Relaxed structures: P63/mmc Mg(0001) on Fd-3m PrMg2(111)

4 cells of Mg(0001) on 1 of PrMg2(111), with [1-210] along [10-1]; the film is strained by −2.2% and −2.2% in the plane and +1.1% along its normal. The learned potential PET-MAD placed the film on the substrate, for up to three pairs of terminations. DFT then relaxed up to 6 Å on each side of the interface, with the rest of the substrate held and the rest of the film rigid, and the same atoms of each slab alone.

The interface (Mg32Pr6), relaxed in r2SCAN+rVV10:
38
Lattice="6.1441 0 0 -3.072 5.3209 0 0 0 40.32" pbc="T T F"
Mg 1.529 0.885 7.147
Mg 4.587 0.884 7.146
Mg 3.06 3.533 7.151
Pr -0.014 3.541 8.958
Mg 3.067 1.768 9.613
Pr 6.138 0.003 10.159
Mg 3.072 0 12.103
Mg -1.536 2.66 12.103
Mg 1.536 2.66 12.103
Pr 0 0 13.984
Mg 0 3.547 14.611
Pr 3.08 1.774 15.21
Mg 0.009 1.773 17.115
Mg -1.535 4.45 17.108
Mg 1.556 4.452 17.112
Pr 3.072 1.805 19.167
Mg 0.028 0.016 19.713
Pr 0.028 3.566 20.031
Mg 1.57 0.926 22.299
Mg 4.625 0.926 22.311
Mg 3.096 3.566 22.301
Mg 0.026 3.583 23.104
Mg 0.041 0.032 25.02
Mg 3.112 0.072 25.375
Mg -1.53 2.672 25.378
Mg 1.61 2.673 25.367
Mg 1.568 0.924 27.962
Mg 4.64 0.924 27.962
Mg 0.032 3.584 27.962
Mg 3.104 3.584 27.962
Mg 0.034 0.037 30.584
Mg 3.106 0.037 30.584
Mg -1.502 2.698 30.584
Mg 1.57 2.698 30.584
Mg 1.568 0.924 33.228
Mg 4.64 0.924 33.228
Mg 0.032 3.584 33.228
Mg 3.104 3.584 33.228

The strained slab of P63/mmc Mg(0001) alone (Mg20), relaxed in r2SCAN+rVV10:
20
Lattice="6.1441 0 0 -3.072 5.3209 0 0 0 24" pbc="T T F"
Mg 1.579 0.929 6.687
Mg 4.651 0.929 6.685
Mg 0.043 3.59 6.688
Mg 3.115 3.59 6.69
Mg 3.124 0.038 9.35
Mg 0.052 0.038 9.353
Mg -1.484 2.698 9.352
Mg 1.588 2.698 9.353
Mg 1.581 0.927 11.998
Mg 4.653 0.927 11.998
Mg 0.045 3.587 11.998
Mg 3.117 3.587 11.998
Mg 0.047 0.04 14.619
Mg 3.119 0.04 14.619
Mg -1.489 2.701 14.619
Mg 1.583 2.701 14.619
Mg 1.581 0.927 17.263
Mg 4.653 0.927 17.263
Mg 0.045 3.588 17.263
Mg 3.117 3.588 17.263

The interface (Mg32Pr6), relaxed in r2SCAN+rVV10:
38
Lattice="6.1441 0 0 -3.072 5.3209 0 0 0 40.32" pbc="T T F"
Pr 3.063 1.764 7.254
Mg 3.065 5.316 7.589
Pr 0.002 3.548 8.357
Mg 1.535 0.886 10.205
Mg 4.605 0.883 10.21
Mg 3.073 3.546 10.204
Pr 0 3.547 12.102
Mg 3.072 1.774 12.729
Pr 0 0 13.356
Mg 3.072 0 15.238
Mg -1.536 2.66 15.238
Mg 1.536 2.66 15.238
Pr -3.06 5.316 17.074
Mg 0.003 3.549 17.708
Pr 3.068 1.782 18.427
Mg -0.001 1.759 20.115
Mg -1.547 4.446 20.101
Mg 1.553 4.45 20.115
Mg 1.581 0.886 22.586
Mg 4.629 0.882 22.607
Mg 3.101 3.519 22.585
Mg 0.029 3.538 22.674
Mg 0.021 1.765 25.239
Mg 3.09 1.771 25.198
Mg -1.522 4.434 25.232
Mg 1.561 4.432 25.239
Mg 1.57 0.875 27.856
Mg 4.642 0.875 27.856
Mg 0.034 3.536 27.856
Mg 3.106 3.536 27.856
Mg 0.035 1.76 30.478
Mg 3.107 1.76 30.478
Mg -1.501 4.421 30.478
Mg 1.571 4.421 30.478
Mg 1.57 0.875 33.122
Mg 4.642 0.875 33.122
Mg 0.034 3.536 33.122
Mg 3.106 3.536 33.122
